Relaxed surfaces of Ti3B4Si (P-6m2)

Miller indices refer to the conventional cell with roughly a = 3.1 Å, c = 10.3 Å. A slab's termination, or an adsorbate's site, needn't be the most stable one. Unless it was free, the lattice is the bulk crystal's, which may come from another functional.

A (0001) slab with Ti beyond the crystal's formula (B4SiTi4), relaxed in r2SCAN:
9
Lattice="3.0105 0 0 -1.5052 2.6071 0 0 0 25.1488" pbc="T T F"
Ti 0 0 7.415
B 1.505 0.869 8.974
B 0 1.738 8.957
Ti 0 0 10.536
Si 0 1.738 12.574
Ti 0 0 14.613
B 1.505 0.869 16.175
B 0 1.738 16.192
Ti 0 0 17.734

A (0001) slab with B4Ti3 beyond the crystal's formula (B8SiTi6), relaxed in r2SCAN:
15
Lattice="3.0105 0 0 -1.5052 2.6071 0 0 0 31.5417" pbc="T T F"
Ti 0 0 7.387
B 1.505 0.869 8.925
B 0 1.738 8.924
Ti 0 0 10.55
B 1.505 0.869 12.188
B 0 1.738 12.173
Ti 0 0 13.746
Si 0 1.738 15.771
Ti 0 0 17.796
B 1.505 0.869 19.354
B 0 1.738 19.369
Ti 0 0 20.992
B 1.505 0.869 22.617
B 0 1.738 22.618
Ti 0 0 24.155
